Relaxed crystal structures

YZn3GaBi4 (I4mm), relaxed in r2SCAN+rVV10:
{"group": "I4mm", "cell": {"a": 4.532, "c": 21.984}, "sites": [["Y", "2a", 0, 0, 0], ["Zn", "2a", 0, 0, 0.1418], ["Zn", "4b", 0, 0.5, 0.0907], ["Ga", "2a", 0, 0, 0.5218], ["Bi", "4b", 0, 0.5, 0.2306], ["Bi", "4b", 0, 0.5, 0.3892]]}

YZn3GaBi4 (P3m1), relaxed in r2SCAN+rVV10:
{"group": "P3m1", "cell": {"a": 4.491, "c": 14.72}, "sites": [["Y", "1a", 0, 0, 0], ["Bi", "1b", "1/3", "2/3", 0.1231], ["Zn", "1c", "2/3", "1/3", 0.1878], ["Bi", "1c", "2/3", "1/3", 0.3705], ["Ga", "1b", "1/3", "2/3", 0.4291], ["Zn", "1c", "2/3", "1/3", 0.6602], ["Bi", "1b", "1/3", "2/3", 0.6178], ["Zn", "1b", "1/3", "2/3", 0.8062], ["Bi", "1c", "2/3", "1/3", 0.87]]}

Zn3Bi2 (P42/nmc), no spin, relaxed in r2SCAN+rVV10:
{"group": "P4_2/nmc", "origin": 1, "cell": {"a": 9.218, "c": 12.345}, "sites": [["Zn", "8g", 0, 0.2072, 0.1476], ["Zn", "8g", 0, 0.2867, 0.4053], ["Zn", "8g", 0, 0.2705, 0.6163], ["Bi", "4c", 0, 0, 0.3018], ["Bi", "4d", 0, 0.5, 0.2501], ["Bi", "8f", 0.223, 0.223, 0]]}

YZn3GaBi4 (P1), relaxed in r2SCAN+rVV10:
{"group": "P1", "cell": {"a": 4.482, "b": 4.473, "c": 106.4, "alpha": 89.46, "beta": 90.02, "gamma": 120.07}, "sites": [["Bi", "1a", 0, 0, 0], ["Y", "1a", 0.3343, 0.6685, 0.0174], ["Bi", "1a", 0.6658, 0.3312, 0.0344], ["Y", "1a", -0.0022, -0.005, 0.0514], ["Bi", "1a", 0.3285, 0.656, 0.0684], ["Y", "1a", 0.6598, 0.3185, 0.0854], ["Bi", "1a", -0.0093, -0.02, 0.1024], ["Y", "1a", 0.3219, 0.6422, 0.1193], ["Bi", "1a", 0.653, 0.3041, 0.1363], ["Y", "1a", -0.0159, -0.0339, 0.1533], ["Bi", "1a", 0.3153, 0.6283, 0.1703], ["Y", "1a", 0.6463, 0.2903, 0.1873], ["Bi", "1a", -0.0222, -0.0473, 0.2042], ["Y", "1a", 0.3088, 0.6152, 0.2212], ["Bi", "1a", 0.6408, 0.278, 0.238], ["Y", "1a", -0.0264, -0.0567, 0.255], ["Ga", "1a", 0.3131, 0.6064, 0.2717], ["Ga", "1a", 0.6486, 0.2744, 0.2728], ["Ga", "1a", 0.3244, 0.2769, 0.294], ["Ga", "1a", 1.0046, 0.6319, 0.2937], ["Ga", "1a", 0.3244, 0.6128, 0.3156], ["Ga", "1a", 0.652, 0.2665, 0.316], ["Zn", "1a", 0.3121, -0.0551, 0.3407], ["Zn", "1a", -0.0179, 0.2782, 0.3379], ["Zn", "1a", 0.6496, 0.6151, 0.3383], ["Zn", "1a", 0.6402, -0.0571, 0.3627], ["Zn", "1a", -0.0289, 0.6075, 0.3622], ["Zn", "1a", 0.3067, 0.2792, 0.3619], ["Zn", "1a", 0.305, -0.0631, 0.3856], ["Zn", "1a", -0.0279, 0.2709, 0.3847], ["Zn", "1a", 0.6377, 0.603, 0.385], ["Zn", "1a", 0.6336, -0.0694, 0.4082], ["Zn", "1a", -0.0333, 0.5967, 0.4079], ["Zn", "1a", 0.3005, 0.2647, 0.4077], ["Zn", "1a", 0.2976, -0.0757, 0.4312], ["Zn", "1a", -0.0354, 0.2579, 0.4307], ["Zn", "1a", 0.6308, 0.5906, 0.4309], ["Zn", "1a", 0.6274, -0.0823, 0.4539], ["Zn", "1a", -0.0398, 0.5842, 0.4538], ["Zn", "1a", 0.2937, 0.2509, 0.4537], ["Zn", "1a", 0.2914, -0.0886, 0.4765], ["Zn", "1a", -0.0428, 0.2449, 0.4764], ["Zn", "1a", 0.6237, 0.5772, 0.4764], ["Zn", "1a", 0.6229, -0.0952, 0.4991], ["Zn", "1a", -0.0468, 0.5744, 0.499], ["Zn", "1a", 0.2838, 0.2351, 0.499], ["Ga", "1a", 0.2811, 0.5649, 0.5215], ["Ga", "1a", 0.6148, 0.2324, 0.5214], ["Bi", "1a", -0.0565, -0.111, 0.5442], ["Bi", "1a", 0.2751, 0.5519, 0.56], ["Bi", "1a", 0.605, 0.2121, 0.5826], ["Bi", "1a", -0.0634, -0.1251, 0.5981], ["Bi", "1a", 0.2669, 0.5354, 0.6208], ["Bi", "1a", 0.5984, 0.1981, 0.6362], ["Bi", "1a", -0.0709, -0.1404, 0.659], ["Bi", "1a", 0.2605, 0.522, 0.6744], ["Bi", "1a", 0.5916, 0.1843, 0.6972], ["Bi", "1a", -0.0772, -0.1537, 0.7126], ["Bi", "1a", 0.2544, 0.5098, 0.7354], ["Bi", "1a", 0.5853, 0.1712, 0.7508], ["Bi", "1a", -0.082, -0.163, 0.7736], ["Bi", "1a", 0.2485, 0.4973, 0.789], ["Bi", "1a", 0.5832, 0.1674, 0.8118], ["Bi", "1a", -0.0874, -0.1744, 0.8272], ["Bi", "1a", 0.2519, 0.5051, 0.8499], ["Bi", "1a", 0.5792, 0.1593, 0.8654], ["Bi", "1a", -0.0724, -0.144, 0.8879], ["Bi", "1a", 0.2515, 0.5036, 0.9036], ["Bi", "1a", 0.6131, 0.2259, 0.9256], ["Bi", "1a", -0.0677, -0.136, 0.9417], ["Bi", "1a", 0.3065, 0.6134, 0.9629], ["Bi", "1a", 0.6215, 0.2427, 0.9798]]}

YZn3Ga (I4mm), no spin, relaxed in r2SCAN+rVV10:
{"group": "I4mm", "cell": {"a": 4.096, "c": 10.461}, "sites": [["Y", "2a", 0, 0, 0], ["Zn", "4b", 0, 0.5, 0.2497], ["Zn", "2a", 0, 0, 0.383], ["Ga", "2a", 0, 0, 0.6112]]}

YZn3GaBi4 (Pm), relaxed in r2SCAN+rVV10:
{"group": "Pm", "cell": {"a": 8.203, "b": 4.217, "c": 53.293, "beta": 91.72}, "sites": [["Y", "1a", 0, 0, 0], ["Y", "1a", 0.5005, 0, -0.0022], ["Zn", "1b", 0.2524, 0.5, 0.0202], ["Zn", "1b", 0.7528, 0.5, 0.0211], ["Zn", "1a", 0.2604, 0, 0.0459], ["Zn", "1a", 0.7571, 0, 0.0465], ["Zn", "1b", 0.0097, 0.5, 0.047], ["Zn", "1b", 0.506, 0.5, 0.0468], ["Ga", "1a", 0.0152, 0, 0.0732], ["Ga", "1a", 0.5126, 0, 0.0734], ["Y", "1b", 0.2675, 0.5, 0.0951], ["Y", "1b", 0.7675, 0.5, 0.0943], ["Zn", "1a", 0.0214, 0, 0.118], ["Zn", "1a", 0.523, 0, 0.1182], ["Zn", "1a", 0.277, 0, 0.1436], ["Zn", "1a", 0.7774, 0, 0.1439], ["Zn", "1b", 0.0251, 0.5, 0.143], ["Zn", "1b", 0.5288, 0.5, 0.143], ["Ga", "1b", 0.2822, 0.5, 0.1695], ["Ga", "1b", 0.7822, 0.5, 0.1703], ["Y", "1a", 0.0363, 0, 0.1918], ["Y", "1a", 0.5363, 0, 0.1917], ["Zn", "1b", 0.2907, 0.5, 0.2142], ["Zn", "1b", 0.7901, 0.5, 0.215], ["Zn", "1a", 0.2968, 0, 0.2394], ["Zn", "1a", 0.7942, 0, 0.2398], ["Zn", "1b", 0.0476, 0.5, 0.2402], ["Zn", "1b", 0.5433, 0.5, 0.2405], ["Ga", "1a", 0.0521, 0, 0.266], ["Ga", "1a", 0.5493, 0, 0.2666], ["Y", "1b", 0.3076, 0.5, 0.2899], ["Y", "1b", 0.8057, 0.5, 0.2882], ["Zn", "1a", 0.058, 0, 0.3103], ["Zn", "1a", 0.5614, 0, 0.3115], ["Zn", "1a", 0.3084, 0, 0.3368], ["Zn", "1a", 0.8208, 0, 0.3364], ["Zn", "1b", 0.0668, 0.5, 0.3352], ["Zn", "1b", 0.5836, 0.5, 0.3371], ["Ga", "1b", 0.3436, 0.5, 0.3676], ["Ga", "1b", 0.8696, 0.5, 0.3708], ["Bi", "1a", 0.1549, 0, 0.3885], ["Bi", "1a", 0.6379, 0, 0.3814], ["Bi", "1a", 0.398, 0, 0.4362], ["Bi", "1b", 0.9036, 0.5, 0.4325], ["Bi", "1a", 0.7539, 0, 0.4654], ["Bi", "1b", 0.2289, 0.5, 0.4661], ["Bi", "1a", 1.0258, 0, 0.5109], ["Bi", "1b", 0.5258, 0.5, 0.5101], ["Bi", "1a", 0.3731, 0, 0.5419], ["Bi", "1b", 0.8635, 0.5, 0.5416], ["Bi", "1a", 0.6519, 0, 0.5869], ["Bi", "1b", 0.1504, 0.5, 0.5865], ["Bi", "1a", 0.9964, 0, 0.618], ["Bi", "1b", 0.4914, 0.5, 0.6177], ["Bi", "1a", 0.2775, 0, 0.6631], ["Bi", "1b", 0.7754, 0.5, 0.6628], ["Bi", "1a", 0.6206, 0, 0.6943], ["Bi", "1b", 0.1174, 0.5, 0.694], ["Bi", "1a", 0.9036, 0, 0.7394], ["Bi", "1b", 0.4, 0.5, 0.7392], ["Bi", "1a", 0.2449, 0, 0.7707], ["Bi", "1b", 0.7429, 0.5, 0.7703], ["Bi", "1a", 0.5316, 0, 0.8159], ["Bi", "1b", 0.0232, 0.5, 0.8157], ["Bi", "1a", 0.8678, 0, 0.8472], ["Bi", "1b", 0.3687, 0.5, 0.8468], ["Bi", "1a", 0.1689, 0, 0.8918], ["Bi", "1b", 0.6414, 0.5, 0.8932], ["Bi", "1a", 0.489, 0, 0.9259], ["Bi", "1b", -0.0058, 0.5, 0.9214], ["Bi", "1b", 0.2455, 0.5, 0.97], ["Bi", "1b", 0.7444, 0.5, 0.9712]]}

YZn3GaBi4 (P1), relaxed in r2SCAN+rVV10:
{"group": "P1", "cell": {"a": 4.538, "b": 4.565, "c": 88.047, "alpha": 89.1, "beta": 89.09, "gamma": 89.9}, "sites": [["Y", "1a", 0, 0, 0], ["Bi", "1a", 0.5003, 0.4997, -0.0009], ["Y", "1a", 0.4888, 0.4825, 0.0351], ["Bi", "1a", -0.0113, -0.0194, 0.0354], ["Y", "1a", -0.0224, -0.0302, 0.0708], ["Bi", "1a", 0.4776, 0.4698, 0.0708], ["Y", "1a", 0.4665, 0.4588, 0.1064], ["Bi", "1a", -0.0335, -0.0414, 0.1063], ["Y", "1a", -0.0445, -0.052, 0.1417], ["Bi", "1a", 0.4553, 0.4478, 0.1421], ["Y", "1a", 0.4435, 0.4369, 0.1779], ["Bi", "1a", -0.0562, -0.0629, 0.1771], ["Y", "1a", -0.0631, -0.0735, 0.2122], ["Bi", "1a", 0.4328, 0.426, 0.2138], ["Y", "1a", 0.3884, 0.4143, 0.2508], ["Bi", "1a", -0.1185, -0.0843, 0.2472], ["Ga", "1a", 0.2723, -0.0934, 0.2751], ["Ga", "1a", -0.0659, 0.4067, 0.2762], ["Ga", "1a", 0.8324, -0.0995, 0.2949], ["Ga", "1a", 0.4663, 0.4012, 0.2919], ["Zn", "1a", 0.3521, -0.103, 0.3105], ["Zn", "1a", 0.0241, 0.3971, 0.3108], ["Zn", "1a", 0.8511, -0.1069, 0.3255], ["Zn", "1a", 0.5278, 0.3925, 0.3262], ["Zn", "1a", 0.3488, -0.1135, 0.3409], ["Zn", "1a", 0.0237, 0.3863, 0.3412], ["Zn", "1a", 0.8445, -0.1168, 0.356], ["Zn", "1a", 0.5155, 0.3835, 0.3564], ["Zn", "1a", 0.3406, -0.1213, 0.3713], ["Zn", "1a", 0.0106, 0.3787, 0.3715], ["Zn", "1a", 0.8364, -0.1266, 0.3866], ["Zn", "1a", 0.506, 0.373, 0.3865], ["Zn", "1a", 0.3316, -0.1301, 0.4018], ["Zn", "1a", 0.0008, 0.3701, 0.4018], ["Zn", "1a", 0.8255, -0.1374, 0.4171], ["Zn", "1a", 0.4964, 0.3634, 0.4169], ["Zn", "1a", 0.3191, -0.1401, 0.4322], ["Zn", "1a", -0.0085, 0.3573, 0.4319], ["Zn", "1a", 0.8089, -0.1443, 0.4477], ["Zn", "1a", 0.4854, 0.3588, 0.4473], ["Zn", "1a", 0.2961, -0.159, 0.463], ["Zn", "1a", -0.0187, 0.3436, 0.4621], ["Zn", "1a", 0.7776, -0.1367, 0.4785], ["Zn", "1a", 0.4723, 0.3432, 0.478], ["Ga", "1a", 0.2628, -0.1046, 0.4965], ["Ga", "1a", -0.0313, 0.4013, 0.4928], ["Ga", "1a", 0.8747, 0.1527, 0.5189], ["Ga", "1a", 0.606, 0.6586, 0.5163], ["Bi", "1a", 0.6992, -0.0861, 0.5512], ["Bi", "1a", 0.2301, 0.3838, 0.5426], ["Bi", "1a", 0.099, 0.42, 0.5871], ["Bi", "1a", 0.6015, -0.1235, 0.5857], ["Bi", "1a", 0.6011, -0.0397, 0.6253], ["Bi", "1a", 0.102, 0.4154, 0.6217], ["Bi", "1a", 0.0908, 0.499, 0.6629], ["Bi", "1a", 0.5909, -0.046, 0.6599], ["Bi", "1a", 0.5814, 0.0356, 0.7007], ["Bi", "1a", 0.0813, 0.4911, 0.6974], ["Bi", "1a", 0.0727, 0.5714, 0.7384], ["Bi", "1a", 0.5721, 0.0266, 0.7352], ["Bi", "1a", 0.5628, 0.1078, 0.7761], ["Bi", "1a", 0.062, 0.5624, 0.7729], ["Bi", "1a", 0.0533, 0.6443, 0.8138], ["Bi", "1a", 0.5523, 0.098, 0.8106], ["Bi", "1a", 0.5435, 0.1834, 0.8512], ["Bi", "1a", 0.0423, 0.636, 0.8485], ["Bi", "1a", 0.0334, 0.723, 0.8893], ["Bi", "1a", 0.5324, 0.1731, 0.8859], ["Bi", "1a", 0.5235, 0.264, 0.9256], ["Bi", "1a", 0.022, 0.7147, 0.9243], ["Bi", "1a", 0.012, -0.1958, 0.9648], ["Bi", "1a", 0.5119, 0.2483, 0.9605]]}

YZn3GaBi4 (P1), relaxed in r2SCAN+rVV10:
{"group": "P1", "cell": {"a": 4.46, "b": 4.458, "c": 107.521, "alpha": 89.73, "beta": 89.54, "gamma": 120.1}, "sites": [["Y", "1a", 0, 0, 0], ["Bi", "1a", 0.3273, 0.6651, 0.0169], ["Y", "1a", 0.6553, 0.3275, 0.0337], ["Bi", "1a", -0.0174, -0.0097, 0.0505], ["Y", "1a", 0.3104, 0.6527, 0.0674], ["Bi", "1a", 0.6379, 0.315, 0.0841], ["Y", "1a", -0.0343, -0.0227, 0.1009], ["Ga", "1a", 0.2934, 0.6395, 0.1169], ["Ga", "1a", 0.625, 0.3046, 0.1223], ["Y", "1a", -0.047, -0.0332, 0.1382], ["Bi", "1a", 0.2807, 0.629, 0.155], ["Y", "1a", 0.6083, 0.2912, 0.1716], ["Bi", "1a", -0.0641, -0.0466, 0.1886], ["Y", "1a", 0.2636, 0.6157, 0.2052], ["Bi", "1a", 0.5912, 0.2777, 0.2222], ["Y", "1a", -0.0811, -0.0601, 0.2389], ["Ga", "1a", 0.2465, 0.6014, 0.2554], ["Ga", "1a", 0.5795, 0.2676, 0.2565], ["Zn", "1a", 0.2347, -0.0755, 0.2783], ["Zn", "1a", -0.0943, 0.2593, 0.2783], ["Zn", "1a", 0.5708, 0.5955, 0.2783], ["Zn", "1a", 0.5604, -0.0816, 0.301], ["Zn", "1a", -0.1045, 0.5847, 0.301], ["Zn", "1a", 0.229, 0.2532, 0.301], ["Zn", "1a", 0.22, -0.0888, 0.3237], ["Zn", "1a", -0.113, 0.2454, 0.3238], ["Zn", "1a", 0.5524, 0.5779, 0.3238], ["Zn", "1a", 0.5441, -0.0961, 0.3466], ["Zn", "1a", -0.122, 0.5706, 0.3467], ["Zn", "1a", 0.2111, 0.2376, 0.347], ["Zn", "1a", 0.2028, -0.1029, 0.3696], ["Zn", "1a", -0.1305, 0.2304, 0.3696], ["Zn", "1a", 0.5358, 0.5635, 0.3696], ["Zn", "1a", 0.5277, -0.1098, 0.3918], ["Zn", "1a", -0.1391, 0.5567, 0.3919], ["Zn", "1a", 0.1941, 0.2232, 0.3925], ["Zn", "1a", 0.1866, -0.1159, 0.4144], ["Zn", "1a", -0.1463, 0.2169, 0.4145], ["Zn", "1a", 0.5194, 0.5496, 0.4145], ["Zn", "1a", 0.5111, -0.1233, 0.4368], ["Zn", "1a", -0.1555, 0.5433, 0.437], ["Zn", "1a", 0.1777, 0.2096, 0.4385], ["Bi", "1a", 0.1526, 0.1966, 0.4657], ["Bi", "1a", 0.4805, 0.8591, 0.4809], ["Bi", "1a", 0.8072, 0.5212, 0.5038], ["Bi", "1a", 0.1352, 0.1837, 0.5191], ["Bi", "1a", 0.4615, 0.8453, 0.5419], ["Bi", "1a", 0.7895, 0.5079, 0.5572], ["Bi", "1a", 0.1154, 0.1692, 0.58], ["Bi", "1a", 0.4434, 0.8318, 0.5952], ["Bi", "1a", 0.7691, 0.4929, 0.618], ["Bi", "1a", 0.0972, 0.1555, 0.6333], ["Bi", "1a", 0.4227, 0.8165, 0.6561], ["Bi", "1a", 0.7509, 0.4791, 0.6713], ["Bi", "1a", 0.0762, 0.1402, 0.6941], ["Bi", "1a", 0.4045, 0.8027, 0.7093], ["Bi", "1a", 0.7296, 0.464, 0.7321], ["Bi", "1a", 0.0579, 0.1264, 0.7474], ["Bi", "1a", 0.3824, 0.7884, 0.7702], ["Bi", "1a", 0.711, 0.4503, 0.7854], ["Bi", "1a", 0.0345, 0.114, 0.8082], ["Bi", "1a", 0.3634, 0.7753, 0.8235], ["Bi", "1a", 0.6846, 0.4424, 0.8462], ["Bi", "1a", 0.014, 0.1022, 0.8615], ["Bi", "1a", 0.3315, 0.7763, 0.8842], ["Bi", "1a", 0.6615, 0.4336, 0.8996], ["Bi", "1a", -0.0257, 0.1218, 0.9221], ["Bi", "1a", 0.3029, 0.7767, 0.9377], ["Ga", "1a", -0.0819, 0.2427, 0.9619], ["Ga", "1a", 0.6047, 0.5783, 0.9605], ["Ga", "1a", 0.333, 0.6749, 0.9813], ["Ga", "1a", 0.6648, 0.341, 0.9842]]}

YZn3GaBi4 (P-3), relaxed in r2SCAN+rVV10:
{"group": "P-3", "cell": {"a": 4.458, "c": 107.623}, "sites": [["Zn", "6g", 0.6658, 0.0001, 0.0113], ["Zn", "6g", 0.3334, 0.0022, 0.034], ["Ga", "2d", "1/3", "2/3", 0.0556], ["Ga", "2d", "2/3", "1/3", 0.057], ["Y", "2c", 0, 0, 0.0733], ["Bi", "2d", "1/3", "2/3", 0.0901], ["Y", "2d", "2/3", "1/3", 0.1068], ["Bi", "2c", 0, 0, 0.1236], ["Y", "2d", "1/3", "2/3", 0.1404], ["Bi", "2d", "2/3", "1/3", 0.1572], ["Y", "2c", 0, 0, 0.1741], ["Ga", "2d", "1/3", "2/3", 0.1908], ["Ga", "2d", "2/3", "1/3", 0.1913], ["Zn", "6g", 0.3314, -0.002, 0.213], ["Zn", "2c", 0, 0, 0.2357], ["Zn", "2d", "1/3", "2/3", 0.2361], ["Zn", "2d", "2/3", "1/3", 0.2355], ["Bi", "2d", "1/3", "2/3", 0.2639], ["Bi", "2d", "2/3", "1/3", 0.2793], ["Bi", "2c", 0, 0, 0.3022], ["Bi", "2d", "1/3", "2/3", 0.3176], ["Bi", "2d", "2/3", "1/3", 0.3403], ["Bi", "2c", 0, 0, 0.3556], ["Bi", "2d", "1/3", "2/3", 0.3783], ["Bi", "2d", "2/3", "1/3", 0.3936], ["Bi", "2c", 0, 0, 0.4164], ["Bi", "2d", "1/3", "2/3", 0.4316], ["Bi", "2d", "2/3", "1/3", 0.4544], ["Bi", "2c", 0, 0, 0.4696], ["Bi", "2d", "1/3", "2/3", 0.4924]]}

YZn3GaBi4 (P21/c), relaxed in r2SCAN+rVV10:
{"group": "P2_1/c", "cell": {"a": 53.177, "b": 4.228, "c": 8.177, "beta": 92.65}, "sites": [["Y", "4e", 0.0483, 0.2498, 0.3897], ["Y", "4e", 0.1456, 0.7499, 0.1691], ["Zn", "4e", 0.0004, 0.2498, 0.1253], ["Zn", "4e", 0.0718, 0.7493, 0.1465], ["Zn", "4e", 0.0968, 0.2492, 0.1545], ["Zn", "4e", 0.0978, 0.7508, 0.9044], ["Zn", "4e", 0.1688, 0.2463, 0.4249], ["Zn", "4e", 0.1931, 0.7469, 0.4342], ["Ga", "4e", 0.0269, 0.7499, 0.133], ["Ga", "4e", 0.1242, 0.2508, 0.9128], ["Bi", "4e", 0.2042, 0.2388, 0.6853], ["Bi", "4e", 0.2536, 0.553, 0.9358], ["Bi", "4e", 0.2843, 0.0465, 0.1206], ["Bi", "4e", 0.3306, 0.5093, 0.346], ["Bi", "4e", 0.3615, 0.009, 0.5246], ["Bi", "4e", 0.4076, 0.5011, 0.7534], ["Bi", "4e", 0.4385, 0.0011, 0.9309], ["Bi", "4e", 0.4845, 0.5004, 0.1614]]}
